Relaxed structures: P-3m1 NiTe2(0001) on Fm-3m Au(111)

4 cells of NiTe2(0001) on 7 of Au(111), with [1-210] along [2-31]; the film is strained by −0.1% and −0.1% in the plane and +0.2% along its normal. The learned potential PET-MAD placed the film on the substrate, for up to three pairs of terminations. DFT then relaxed up to 6 Å on each side of the interface, with the rest of the substrate held and the rest of the film rigid, and the same atoms of each slab alone.

The interface (35 Au, 12 Ni and 24 Te atoms), relaxed in r2SCAN+rVV10:
71
Lattice="-1.4537 7.5535 0 -5.8147 -5.0357 0 0 0 40.32" pbc="T T F"
Au -5.813 -3.36 7.41
Au -4.359 -0.842 7.41
Au -1.452 -0.842 7.41
Au -5.813 1.676 7.41
Au -2.906 1.676 7.41
Au -4.359 4.194 7.41
Au -1.452 4.194 7.41
Au -4.361 -2.522 9.838
Au -5.814 -0.004 9.838
Au -2.907 -0.004 9.838
Au -4.361 2.514 9.838
Au -1.454 2.514 9.838
Au -2.907 5.032 9.838
Au -1.453 7.55 9.838
Au -5.815 -1.679 12.209
Au -2.907 -1.679 12.209
Au -4.361 0.839 12.209
Au -1.454 0.839 12.209
Au -5.815 3.357 12.209
Au -2.907 3.357 12.209
Au -1.454 5.875 12.209
Au -5.801 -3.342 14.553
Au -4.354 -0.829 14.554
Au -1.455 -0.832 14.552
Au -5.802 1.681 14.553
Au -2.914 1.689 14.596
Au -4.341 4.218 14.593
Au -1.44 4.186 14.591
Au -5.803 -5.022 16.893
Au -4.391 -2.497 16.961
Au -5.765 0.047 16.958
Au -2.882 -0.039 16.962
Au -1.46 2.502 16.968
Au -4.36 2.563 16.966
Au -2.85 5.042 16.968
Te -4.28 -0.827 19.51
Te -1.389 1.73 19.62
Te -4.985 2.943 19.625
Te -2.124 5.453 19.617
Ni -6.47 -1.247 20.934
Ni -3.561 1.271 20.935
Ni -7.196 2.531 20.901
Ni -4.284 5.046 20.933
Te -5.018 -2.926 22.217
Te -2.111 -0.415 22.215
Te -5.742 0.846 22.217
Te -2.838 3.366 22.26
Te -4.279 -0.82 24.879
Te -1.372 1.698 24.879
Te -5.006 2.957 24.879
Te -2.099 5.475 24.879
Ni -6.46 -1.239 26.183
Ni -3.553 1.279 26.183
Ni -7.187 2.538 26.183
Ni -4.279 5.055 26.183
Te -5.006 -2.918 27.488
Te -2.099 -0.4 27.488
Te -5.733 0.859 27.488
Te -2.826 3.377 27.488
Te -4.278 -0.823 30.224
Te -1.37 1.695 30.224
Te -5.005 2.954 30.224
Te -2.097 5.471 30.224
Ni -6.457 -1.242 31.505
Ni -3.55 1.275 31.505
Ni -7.184 2.534 31.505
Ni -4.277 5.052 31.505
Te -5.005 -2.921 32.832
Te -2.098 -0.404 32.832
Te -5.732 0.855 32.832
Te -2.824 3.373 32.832

The strained slab of P-3m1 NiTe2(0001) alone (12 Ni and 24 Te atoms), relaxed in r2SCAN+rVV10:
36
Lattice="-1.4537 7.5535 0 -5.8147 -5.0357 0 0 0 26.88" pbc="T T F"
Te -4.283 -0.824 6.789
Te -1.375 1.694 6.789
Te -5.01 2.953 6.789
Te -2.102 5.471 6.789
Ni -6.463 -1.245 8.117
Ni -3.555 1.273 8.117
Ni -7.189 2.532 8.117
Ni -4.282 5.05 8.117
Te -5.009 -2.922 9.398
Te -2.102 -0.404 9.398
Te -5.736 0.855 9.398
Te -2.829 3.372 9.398
Te -4.279 -0.82 12.137
Te -1.371 1.698 12.137
Te -5.006 2.957 12.137
Te -2.098 5.475 12.137
Ni -6.459 -1.239 13.441
Ni -3.552 1.278 13.441
Ni -7.186 2.537 13.441
Ni -4.279 5.055 13.441
Te -5.006 -2.918 14.746
Te -2.098 -0.4 14.746
Te -5.733 0.859 14.746
Te -2.825 3.377 14.746
Te -4.277 -0.823 17.483
Te -1.37 1.694 17.483
Te -5.004 2.953 17.483
Te -2.097 5.471 17.483
Ni -6.457 -1.243 18.763
Ni -3.55 1.275 18.763
Ni -7.184 2.534 18.763
Ni -4.276 5.052 18.763
Te -5.005 -2.922 20.091
Te -2.097 -0.404 20.091
Te -5.731 0.855 20.091
Te -2.824 3.373 20.091
